Relaxed point defects in MnCo (Pm-3m)

Each is one defect in a periodic cell, named by the atoms that it adds and removes. Nearby atoms may have rearranged, and its site needn't be the most stable one. Unless it was free, the lattice is the bulk crystal's, which may come from another functional.

One Co vacancy (Co31Mn32, net moment 129.1 μB), relaxed in r2SCAN:
63
Lattice="5.6822 -5.6822 -5.6822 5.6822 5.6822 -5.6822 5.6822 5.6822 5.6822" pbc="T T T"
Mn 8.524 -0.004 -8.519
Co 7.103 -1.426 -7.097
Co 7.103 1.421 -7.103
Co 9.95 1.421 -7.109
Mn 8.527 -0.001 -5.686
Mn 8.527 2.842 -5.686
Mn 11.36 2.845 -5.683
Mn 5.717 -2.876 -5.647
Co 4.267 -1.426 -4.262
Co 7.103 -1.376 -4.262
Co 4.262 1.421 -4.262
Co 7.103 1.421 -4.262
Co 9.944 1.421 -4.262
Co 7.103 4.217 -4.262
Co 4.267 4.267 -4.262
Co 9.938 4.267 -4.262
Co 12.785 4.262 -4.262
Mn 5.717 -2.876 -2.876
Mn 5.717 5.717 -2.876
Mn 8.488 5.717 -2.876
Mn 2.842 -2.837 -2.837
Mn 2.845 -0.004 -2.84
Mn 5.678 -0.001 -2.837
Mn 8.527 -0.001 -2.837
Mn 2.845 2.845 -2.84
Mn 5.678 2.842 -2.837
Mn 8.527 2.842 -2.837
Mn 11.36 2.845 -2.84
Mn 11.363 5.678 -2.837
Co 1.421 -1.415 -1.415
Co 4.262 -1.421 -1.421
Co 7.103 -1.426 -1.426
Co 4.256 1.421 -1.415
Co 7.103 1.421 -1.421
Co 9.95 1.421 -1.415
Co 4.262 4.262 -1.421
Co 7.103 4.267 -1.426
Co 9.944 4.262 -1.421
Co 7.103 7.103 -1.376
Co 9.938 7.103 -1.426
Mn 0.035 0.035 0.035
Mn 2.806 0.035 0.035
Mn 5.681 -0.004 -0.004
Mn 8.524 -0.004 -0.004
Mn 2.806 2.806 0.035
Mn 5.681 2.845 -0.004
Mn 8.524 2.845 -0.004
Mn 5.678 5.678 -0.001
Mn 8.527 5.678 -0.001
Mn 11.36 5.681 -0.004
Mn 8.527 8.527 -0.001
Mn 11.36 8.524 -0.004
Co 4.306 1.421 1.421
Co 7.103 1.421 1.421
Co 9.9 1.421 1.421
Co 4.256 4.256 1.421
Co 7.103 4.262 1.421
Co 7.103 7.103 1.421
Mn 2.806 2.806 2.806
Mn 5.681 2.845 2.845
Mn 5.678 5.678 2.842
Co 7.103 7.103 4.217
Co 4.262 4.262 4.262
